Relaxed structures from a DFT study of gaseous SiCl3(OSiH3); name: trichloro(siloxy)silane

They can include metastable forms and fragments. An ion may have rearranged or come apart. Learned potentials proposed many of the starting structures.

The neutral form of SiCl3(OSiH3) (3 Cl, 3 H, 1 O and 2 Si atoms, singlet), relaxed in ωB97X-D3(BJ):
9
pbc="F F F"
Si 1.052 0.033 1.02
Cl 2.614 -0.185 -0.252
Cl 0.929 1.983 1.556
Cl 1.363 -1.094 2.665
Si -1.216 -0.136 -1.039
O -0.307 -0.432 0.311
H -1.599 1.294 -1.063
H -2.415 -0.994 -0.955
H -0.421 -0.468 -2.242

The cation of SiCl3(OSiH3) (3 Cl, 3 H, 1 O and 2 Si atoms, charge +1, doublet), relaxed in ωB97X-D3(BJ):
9
pbc="F F F"
Si -1.216 -0.616 0.382
Cl -1.92 -2.223 -0.527
Cl 0.558 -1.236 1.463
Cl -2.435 0.203 1.703
Si 1.029 0.91 -0.744
O -0.531 0.453 -0.627
H 1.496 -0.166 0.518
H 1.307 2.253 -0.221
H 1.713 0.421 -1.947

The anion of SiCl3(OSiH3) (3 Cl, 3 H, 1 O and 2 Si atoms, charge -1, doublet), relaxed in ωB97X-D3(BJ):
9
pbc="F F F"
Si 1.08 0.111 1.188
Cl 2.663 -0.56 -0.053
Cl 0.856 2.208 0.263
Cl 1.199 -1.447 2.775
Si -1.144 -0.029 -0.843
O -0.289 -0.489 0.468
H -2.039 1.125 -0.575
H -2.025 -1.181 -1.197
H -0.301 0.263 -2.028
